Relaxed surfaces of PbTiGe4O12 (P-31m)

Miller indices refer to the conventional cell with roughly a = 4.9 Å, c = 8.9 Å. A slab's termination, or an adsorbate's site, needn't be the most stable one. Unless it was free, the lattice is the bulk crystal's, which may come from another functional.

A (10-12) slab (16 Ge, 48 O, 4 Pb and 4 Ti atoms), relaxed in r2SCAN+rVV10:
72
Lattice="4.872 0 0 0 12.2163 0 0 0 26.3549" pbc="T T F"
O 3.929 2.889 7.372
O 1.453 9.077 7.505
O 3.278 5.581 7.595
O 0.918 11.613 7.883
Ge 2.718 3.952 8.117
O 4.011 8.359 8.2
O 1.648 1.949 8.265
Ge 0.135 10.022 8.257
O 1.014 4.359 8.483
O 3.344 10.667 8.643
Ti 2.27 0.235 8.7
Pb 4.858 6.386 8.666
Ge 0.065 2.649 8.869
Ge 2.472 8.959 8.983
O 4.098 1.035 9.373
O 1.813 7.229 9.416
O 3.472 3.691 9.727
O 0.875 9.719 9.918
O 1.603 0.064 10.434
O 3.968 6.229 10.615
O 0.703 2.564 10.683
O 3.245 8.763 10.776
Ge 4.847 0.871 11.063
Ge 2.434 7.106 11.207
O 1.524 5.457 11.348
O 4.035 11.37 11.385
Pb 2.432 3.479 11.641
Ti 4.857 9.588 11.623
O 3.327 1.501 11.913
O 0.83 7.791 11.901
Ge 2.436 12.086 12.127
Ge 0.002 6.116 12.233
O 1.641 10.392 12.438
O 4.239 4.372 12.506
O 0.887 0.742 12.698
O 3.256 6.853 12.902
O 4.052 9.393 13.453
O 1.549 3.289 13.657
O 3.069 11.875 13.849
O 0.795 5.855 13.917
Ge 2.434 10.131 14.122
Ge 0 4.161 14.228
O 3.981 2.53 14.442
O 1.606 8.456 14.454
Pb 0.004 0.551 14.714
Ti 2.451 6.659 14.732
O 3.273 4.877 14.97
O 0.912 10.79 15.007
Ge 0.002 9.141 15.148
Ge 2.461 3.159 15.291
O 4.063 7.484 15.579
O 1.733 1.466 15.672
O 3.34 10.018 15.74
O 0.833 3.966 15.921
O 1.561 6.527 16.437
O 3.836 0.339 16.628
O 0.623 9.017 16.939
O 3.21 2.995 16.982
Ge 4.836 7.288 17.372
Ge 2.372 1.382 17.486
Ti 0.166 3.795 17.655
O 3.964 5.58 17.712
Pb 2.45 9.861 17.688
O 1.422 11.888 17.872
O 0.788 2.081 18.09
Ge 2.301 6.225 18.098
Ge 4.59 0.078 18.238
O 3.297 7.888 18.155
O 1.518 4.634 18.472
O 4.03 10.666 18.76
O 0.983 7.17 18.85
O 3.379 1.142 18.983

A (11-24) slab (28 Ge, 84 O, 7 Pb and 7 Ti atoms), relaxed in r2SCAN+rVV10:
126
Lattice="8.4386 0 0 0 13.152 0 0 0 25.0718" pbc="T T F"
O 0 1.838 6.776
O 0 7.153 7.15
O 0 12.259 7.087
O 2.532 1.08 7.33
O 5.907 1.08 7.33
Pb 0 9.461 7.425
O 2.519 7.551 7.49
O 5.92 7.551 7.49
O 0 4.897 7.604
O 2.623 11.396 7.65
O 5.815 11.396 7.65
Ge 1.586 12.783 7.679
Ge 6.853 12.783 7.679
Ge 1.421 6.165 7.825
Ge 7.017 6.165 7.825
O 2.775 4.991 7.899
O 5.664 4.991 7.899
Ti 0 3.028 7.952
O 4.219 2.79 8.843
O 4.219 9.168 8.875
Ti 4.219 4.812 9.034
Ge 2.824 1.574 9.116
Ge 5.615 1.574 9.116
O 1.493 2.885 9.053
O 6.945 2.885 9.053
O 1.528 9.325 9.147
O 6.91 9.325 9.147
Pb 4.219 11.302 9.122
Ge 2.815 8.016 9.26
Ge 5.624 8.016 9.26
O 1.447 0.218 9.377
O 6.992 0.218 9.377
O 4.219 0.361 9.38
O 4.219 6.769 9.484
O 1.37 6.693 9.587
O 7.069 6.693 9.587
O 0 10.991 10.518
O 0 4.587 10.615
O 2.795 4.639 10.69
O 5.643 4.639 10.69
O 2.686 11.179 10.752
O 5.752 11.179 10.752
Ge 1.437 3.369 10.877
Ge 7.002 3.369 10.877
Ge 1.426 9.808 10.913
Ge 7.013 9.808 10.913
O 2.699 1.974 10.962
O 5.74 1.974 10.962
Ti 0 6.614 10.971
Pb 0 13.146 10.971
O 2.813 8.517 11.129
O 5.625 8.517 11.129
O 0 2.184 11.168
O 0 8.554 11.189
O 4.219 12.795 12.21
O 1.417 6.419 12.341
O 4.219 6.417 12.271
O 7.022 6.419 12.341
O 1.585 12.998 12.397
O 6.854 12.998 12.397
Pb 4.219 1.805 12.536
Ge 2.83 5.167 12.49
Ge 5.608 5.167 12.49
Ti 4.219 8.381 12.536
Ge 2.83 11.595 12.582
Ge 5.608 11.595 12.582
O 1.585 3.763 12.675
O 6.854 3.763 12.675
O 1.417 10.342 12.731
O 7.022 10.342 12.731
O 4.219 10.344 12.801
O 4.219 3.967 12.862
O 0 1.426 13.904
O 0 8.208 13.883
O 2.813 8.244 13.943
O 5.625 8.244 13.943
O 2.699 1.636 14.11
O 5.74 1.636 14.11
Pb 0 3.616 14.101
Ti 0 10.147 14.1
Ge 1.437 0.241 14.194
Ge 7.002 0.241 14.194
Ge 1.426 6.953 14.159
Ge 7.013 6.953 14.159
O 2.686 5.583 14.32
O 5.752 5.583 14.32
O 2.795 12.122 14.382
O 5.643 12.122 14.382
O 0 12.175 14.456
O 0 5.771 14.554
O 1.37 10.069 15.485
O 7.069 10.069 15.485
O 4.219 9.992 15.587
O 4.219 3.249 15.692
O 1.447 3.392 15.694
O 6.992 3.392 15.694
Ge 2.815 8.746 15.812
Ge 5.624 8.746 15.812
Pb 4.219 5.459 15.949
O 1.528 7.437 15.925
O 6.91 7.437 15.925
O 1.493 0.725 16.019
O 6.945 0.725 16.019
Ge 2.824 2.036 15.955
Ge 5.615 2.036 15.955
Ti 4.219 11.95 16.038
O 4.219 0.819 16.229
O 4.219 7.593 16.197
Ti 0 0.581 17.119
Ge 1.421 10.597 17.247
Ge 7.017 10.597 17.247
O 2.775 11.771 17.172
O 5.664 11.771 17.172
Ge 1.586 3.978 17.393
Ge 6.853 3.978 17.393
O 2.623 5.365 17.422
O 5.815 5.365 17.422
O 0 11.864 17.468
Pb 0 7.301 17.647
O 2.519 9.211 17.582
O 5.92 9.211 17.582
O 2.532 2.53 17.742
O 5.907 2.53 17.742
O 0 9.608 17.922
O 0 4.503 17.985
O 0 1.771 18.296

A (11-22) slab (20 Ge, 60 O, 5 Pb and 5 Ti atoms), relaxed in r2SCAN+rVV10:
90
Lattice="8.4386 0 0 0 10.0878 0 0 0 25.7489" pbc="T T F"
O 4.219 5.005 7.1
O 1.494 3.981 7.57
O 6.945 3.981 7.57
O 1.923 6.839 7.772
O 6.515 6.839 7.772
Ge 2.654 5.251 7.866
Ge 5.785 5.251 7.866
Pb 4.219 8.889 8.371
O 0 1.577 8.651
Ti 0 3.629 8.659
O 1.717 0.816 9.054
O 6.721 0.816 9.054
O 4.219 0.963 9.262
O 0 5.666 9.391
O 0 8.17 9.495
O 2.84 5.52 9.648
O 5.599 5.52 9.648
Ge 1.413 6.916 9.588
Ge 7.025 6.916 9.588
O 4.219 3.307 9.725
Ge 2.819 2.041 9.756
Ge 5.619 2.041 9.756
O 2.653 8.245 9.908
O 5.785 8.245 9.908
O 1.473 3.298 10.033
O 6.966 3.298 10.033
Pb 0 0.086 10.459
Ti 4.219 5.099 10.943
O 2.693 1.815 11.545
O 5.746 1.815 11.545
O 1.389 6.829 11.543
O 7.05 6.829 11.543
O 4.219 6.846 11.623
O 0 1.912 11.732
Ge 2.774 8.135 11.728
Ge 5.665 8.135 11.728
O 4.219 9.35 11.765
Ge 1.385 3.161 11.887
Ge 7.053 3.161 11.887
O 0 4.426 12.036
O 1.513 9.48 12.013
O 6.926 9.48 12.013
O 2.797 4.405 12.136
O 5.642 4.405 12.136
Pb 4.219 1.177 12.874
Ti 0 6.22 12.874
O 2.797 8.036 13.613
O 5.642 8.036 13.613
O 1.513 2.961 13.735
O 6.926 2.961 13.735
O 0 8.015 13.713
Ge 1.385 9.28 13.862
Ge 7.053 9.28 13.862
O 0 0.441 14.017
O 4.219 3.091 13.984
Ge 2.774 4.306 14.021
Ge 5.665 4.306 14.021
O 4.219 5.595 14.126
O 2.693 0.538 14.204
O 5.746 0.538 14.204
O 1.389 5.611 14.206
O 7.05 5.611 14.206
Ti 4.219 7.342 14.806
Pb 0 2.267 15.29
O 1.473 9.143 15.716
O 6.966 9.143 15.716
O 2.653 4.196 15.841
O 5.785 4.196 15.841
Ge 2.819 0.312 15.993
Ge 5.619 0.312 15.993
O 4.219 9.134 16.024
O 2.84 6.921 16.101
O 5.599 6.921 16.101
Ge 1.413 5.525 16.161
Ge 7.025 5.525 16.161
O 0 4.271 16.254
O 0 6.775 16.358
O 4.219 1.39 16.487
O 1.717 1.537 16.695
O 6.721 1.537 16.695
O 0 0.776 17.098
Ti 0 8.812 17.09
Pb 4.219 3.552 17.378
Ge 2.654 7.19 17.883
Ge 5.785 7.19 17.883
O 1.923 5.601 17.977
O 6.515 5.601 17.977
O 1.494 8.46 18.179
O 6.945 8.46 18.179
O 4.219 7.436 18.649

A (0001) slab (16 Ge, 48 O, 4 Pb and 4 Ti atoms), relaxed in r2SCAN+rVV10:
72
Lattice="4.872 0 0 0 8.4386 0 0 0 32.3665" pbc="T T F"
O 1.78 0 8.287
O 3.978 1.518 8.282
O 3.978 6.92 8.282
O 1.518 2.668 8.401
O 4.121 4.219 8.409
O 1.518 5.77 8.401
Ti 0.023 0 8.742
Ge 2.432 1.512 9.341
Ge 0.006 2.913 9.296
Ge 0.006 5.526 9.296
Ge 2.432 6.927 9.341
O 3.281 0 10.228
O 0.768 1.301 10.306
O 0.768 7.138 10.306
O 3.361 2.623 10.488
O 0.659 4.219 10.538
O 3.361 5.816 10.488
Pb 2.47 4.219 11.676
Pb 4.854 0 11.891
O 1.852 0 12.997
O 3.959 1.576 13.028
O 1.531 2.646 12.991
O 4.213 4.219 13.024
O 1.531 5.793 12.991
O 3.959 6.863 13.028
Ge 2.426 1.42 14.075
Ge 0.01 2.826 14.053
Ge 0.01 5.613 14.053
Ge 2.426 7.019 14.075
O 3.228 0 15.068
O 0.817 1.421 15.058
O 3.259 2.8 15.072
O 0.8 4.219 15.06
O 3.259 5.638 15.072
O 0.817 7.018 15.058
Ti 4.853 0 16.189
Ti 2.455 4.219 16.177
O 1.636 0 17.307
O 4.049 1.419 17.295
O 1.619 2.799 17.309
O 4.08 4.219 17.299
O 1.619 5.64 17.309
O 4.049 7.02 17.295
Ge 2.426 1.393 18.313
Ge 0.01 2.8 18.291
Ge 0.01 5.639 18.291
Ge 2.426 7.045 18.313
O 3.095 0 19.342
O 3.349 2.643 19.338
O 3.349 5.795 19.338
O 0.905 1.574 19.376
O 0.584 4.219 19.37
O 0.905 6.865 19.376
Pb 2.454 4.219 20.475
Pb 4.838 0 20.691
O 1.777 0 21.828
O 3.947 1.597 21.878
O 3.947 6.842 21.878
O 1.668 2.918 22.061
O 4.027 4.219 22.138
O 1.668 5.52 22.061
Ge 0.004 2.708 23.025
Ge 0.004 5.731 23.025
Ge 2.43 1.306 23.071
Ge 2.43 7.132 23.071
Ti 2.414 4.219 23.624
O 3.187 0 23.958
O 0.918 1.551 23.966
O 0.918 6.888 23.966
O 3.33 2.701 24.084
O 0.656 4.219 24.079
O 3.33 5.738 24.084

A (10-12) slab (24 Ge, 72 O, 6 Pb and 6 Ti atoms), relaxed in r2SCAN+rVV10 with the first 36 atoms held:
108
Lattice="4.872 0 0 0 12.2163 0 0 0 32.4567" pbc="T T F"
O 4.05 9.404 13.452
O 1.538 3.304 13.642
O 3.076 11.868 13.837
O 0.793 5.859 13.932
Ge 2.436 10.139 14.131
Ge 0 4.164 14.258
O 3.974 2.539 14.444
O 1.614 8.456 14.444
Pb 0 0.558 14.703
Ti 2.436 6.666 14.703
O 3.258 4.876 14.962
O 0.898 10.794 14.962
Ge 0 9.168 15.148
Ge 2.436 3.193 15.275
O 4.08 7.473 15.473
O 1.796 1.464 15.569
O 3.334 10.028 15.763
O 0.822 3.928 15.954
O 1.614 6.489 16.503
O 3.974 0.39 16.693
O 0.64 8.953 16.888
O 3.229 2.945 16.983
Ge 0 7.225 17.182
Ge 2.436 1.25 17.309
O 4.05 5.541 17.495
O 1.538 11.84 17.495
Ti 0 3.751 17.754
Pb 2.436 9.86 17.754
O 0.822 1.962 18.012
O 3.334 7.879 18.013
Ge 2.436 6.253 18.199
Ge 0 0.278 18.326
O 1.644 4.558 18.524
O 4.232 10.766 18.62
O 0.898 7.113 18.814
O 3.258 1.013 19.005
O 3.928 2.891 7.371
O 1.45 9.08 7.504
O 3.27 5.578 7.594
O 0.917 11.616 7.88
Ge 2.711 3.947 8.116
O 4.007 8.36 8.199
O 1.648 1.955 8.261
Ge 0.133 10.024 8.257
O 1.009 4.361 8.487
O 3.342 10.67 8.64
Ti 2.27 0.238 8.694
Pb 4.848 6.385 8.665
Ge 0.063 2.653 8.869
Ge 2.468 8.961 8.983
O 4.098 1.038 9.369
O 1.806 7.229 9.413
O 3.467 3.691 9.728
O 0.872 9.72 9.916
O 1.602 0.067 10.427
O 3.961 6.225 10.616
O 0.701 2.566 10.682
O 3.24 8.76 10.774
Ge 4.846 0.874 11.06
Ge 2.425 7.105 11.2
O 1.518 5.458 11.353
O 4.035 11.37 11.377
Pb 2.434 3.481 11.643
Ti 4.858 9.589 11.628
O 3.327 1.498 11.913
O 0.822 7.787 11.902
Ge 2.435 12.081 12.116
Ge 4.868 6.109 12.233
O 1.645 10.389 12.43
O 4.237 4.377 12.523
O 0.888 0.742 12.693
O 3.246 6.85 12.899
O 4.062 3.567 19.557
O 1.548 9.676 19.764
O 3.072 6.041 19.934
O 0.791 0.028 20.026
Ge 2.44 4.309 20.223
Ge 0.001 10.553 20.34
O 3.982 8.919 20.544
O 1.614 2.631 20.554
Ti 2.45 0.829 20.829
Pb 0.002 6.937 20.814
O 0.918 4.96 21.104
O 3.273 11.263 21.079
Ge 0.011 3.312 21.257
Ge 2.462 9.544 21.397
O 4.069 1.657 21.683
O 3.347 4.192 21.84
O 1.735 7.851 21.775
O 0.834 10.351 22.03
O 1.564 0.698 22.541
O 3.841 6.726 22.729
O 0.63 3.189 23.044
O 3.21 9.38 23.088
Ge 4.84 1.456 23.473
Ge 2.373 7.765 23.588
Pb 2.46 4.032 23.792
Ti 0.166 10.179 23.763
O 3.966 11.964 23.817
O 1.428 6.057 23.97
Ge 2.304 0.394 24.2
O 0.788 8.462 24.196
O 3.301 2.058 24.258
Ge 4.597 6.47 24.34
O 1.519 11.018 24.577
O 4.038 4.839 24.863
O 0.986 1.337 24.953
O 3.38 7.527 25.086
